Relaxed structures: ZnO/Mg0.375Zn0.625O on Cd0.24Zn0.76O(10−10)

Each layer is strained to the substrate's lattice, and an alloy is one quasirandom cell.

Bulk ZnO, strained in its (10-10) plane (ZnO), relaxed in r2SCAN+rVV10:
{"group": "P2_1", "cell": {"a": 3.173, "b": 5.362, "c": 3.173, "beta": 116.98}, "sites": [["O", "2a", 0.3253, 0.3767, 0.6741], ["Zn", "2a", 0.3308, 0.7483, 0.67]]}

Bulk Mg0.375Zn0.625O, strained in its (10-10) plane (6 Mg, 16 O and 10 Zn atoms), relaxed in r2SCAN+rVV10:
32
Lattice="10.724 0 0 0 6.634 0 0 -3.317 5.4334" pbc="T T T"
O 0.634 1.648 0.945
Zn 4.037 1.635 0.923
O 6.042 1.658 0.94
Mg 9.354 1.685 0.922
O 0.652 4.98 0.943
Zn 4.033 4.985 0.923
O 6.037 4.979 0.927
Mg 9.379 4.972 0.924
Mg 1.343 -0.002 1.787
O 3.337 -0.007 1.79
Zn 6.725 -0.009 1.805
O 8.726 0.009 1.767
Zn 1.347 3.311 1.782
O 3.35 3.31 1.767
Zn 6.712 3.33 1.799
O 8.714 3.329 1.789
O 0.673 -0.002 3.647
Mg 4.031 -0.021 3.635
Zn 9.382 0.02 3.647
Zn 4.023 3.312 3.639
Mg 9.381 3.322 3.639
O 6.019 0.008 3.656
O 0.655 3.312 3.656
O 6.03 3.313 3.662
Zn 1.341 -1.663 4.524
O 3.345 -1.665 4.494
O 8.717 -1.654 4.494
Zn 6.716 -1.649 4.493
O 3.361 1.64 4.486
Zn 1.357 1.654 4.521
Mg 6.707 1.654 4.505
O 8.7 1.677 4.506

A superlattice of the two layers (12 Mg, 64 O and 52 Zn atoms), relaxed in r2SCAN:
128
Lattice="10.724 0 0 0 6.634 0 0 0 21.6879" pbc="T T T"
O 0.665 1.658 0.926
Zn 4.032 1.653 0.908
O 6.028 1.659 0.931
Zn 9.39 1.666 0.916
O 0.669 4.977 0.923
Zn 4.037 4.98 0.915
O 6.033 4.974 0.923
Zn 9.396 4.97 0.905
Zn 1.353 0 1.776
O 8.71 0 1.757
Zn 1.355 3.318 1.773
O 3.349 3.316 1.757
Zn 6.71 3.319 1.785
O 8.706 3.32 1.765
O 3.346 6.633 1.763
Zn 6.712 6.631 1.779
O 0.667 0 3.641
Zn 4.036 0.001 3.625
O 6.029 0.001 3.643
Zn 9.398 0 3.62
O 0.669 3.318 3.638
Zn 4.034 3.317 3.622
O 6.027 3.317 3.648
Zn 9.399 3.318 3.624
Zn 1.353 1.659 4.491
O 3.346 1.659 4.469
Zn 6.716 1.658 4.493
O 8.71 1.659 4.466
Zn 1.354 4.976 4.491
O 3.347 4.976 4.469
Zn 6.715 4.976 4.492
O 8.709 4.977 4.467
Zn 4.032 1.659 6.332
Zn 9.397 1.658 6.327
Zn 4.032 4.976 6.332
Zn 9.396 4.976 6.328
O 0.666 1.659 6.354
O 6.025 1.659 6.353
O 0.666 4.976 6.354
O 6.025 4.976 6.354
Zn 1.351 0 7.207
O 3.344 0.001 7.179
Zn 6.711 0 7.202
O 8.704 0 7.17
Zn 1.351 3.317 7.205
O 3.345 3.318 7.181
Zn 6.71 3.317 7.202
O 8.703 3.317 7.168
Zn 4.026 0.001 9.041
Zn 9.384 0 9.029
Zn 4.027 3.317 9.045
Zn 9.381 3.318 9.026
O 0.657 0 9.068
O 6.019 0.001 9.062
O 0.653 3.317 9.062
O 6.02 3.317 9.063
Zn 1.34 1.664 9.922
O 3.337 1.658 9.896
Zn 6.711 1.658 9.907
O 8.707 1.659 9.89
Zn 1.338 4.97 9.922
O 3.336 4.976 9.892
Zn 6.712 4.976 9.905
O 8.707 4.976 9.892
Mg 9.366 1.665 11.741
Mg 9.367 4.97 11.745
O 0.635 1.648 11.778
Zn 4.027 1.651 11.759
O 6.029 1.656 11.775
O 0.634 4.987 11.779
Zn 4.022 4.983 11.755
O 6.025 4.978 11.77
Mg 1.335 0.001 12.616
O 3.326 0 12.616
O 8.721 0.001 12.59
Zn 1.332 3.317 12.613
O 3.336 3.318 12.603
Zn 6.718 3.321 12.62
O 8.72 3.316 12.6
Zn 6.722 6.629 12.631
O 0.666 0.002 14.471
O 6.009 0.009 14.483
Zn 9.376 0.009 14.471
O 0.639 3.315 14.486
Zn 4.022 3.32 14.47
O 6.032 3.305 14.485
Mg 9.368 3.313 14.454
Mg 4.021 6.624 14.454
O 3.355 1.645 15.309
Mg 6.704 1.649 15.33
Zn 1.349 1.659 15.345
O 8.693 1.671 15.327
Zn 1.336 4.975 15.346
O 3.341 4.983 15.312
Zn 6.713 4.981 15.313
O 8.716 4.967 15.32
Mg 9.373 1.646 17.175
O 0.643 1.67 17.199
Zn 4.037 1.669 17.176
O 6.044 1.658 17.185
O 0.636 4.965 17.201
Zn 4.035 4.961 17.173
O 6.041 4.974 17.194
Mg 9.363 4.992 17.177
Zn 1.344 0 18.03
O 8.727 0.002 18.048
Mg 1.344 3.319 18.035
O 3.335 3.315 18.037
O 8.732 3.318 18.02
O 3.349 6.633 18.02
Zn 6.723 0.005 18.056
Zn 6.729 3.31 18.06
Zn 4.033 0.002 19.888
O 0.682 3.319 19.892
Mg 4.032 3.308 19.874
O 6.018 3.326 19.911
Zn 9.395 3.325 19.903
O 0.652 6.633 19.901
O 6.041 6.621 19.919
Mg 9.386 6.633 19.902
O 3.355 1.665 20.729
Zn 6.715 1.666 20.748
O 8.715 1.655 20.738
O 3.367 4.962 20.729
O 8.695 4.984 20.737
Zn 1.355 1.653 20.751
Zn 1.367 4.982 20.751
Mg 6.709 4.964 20.765
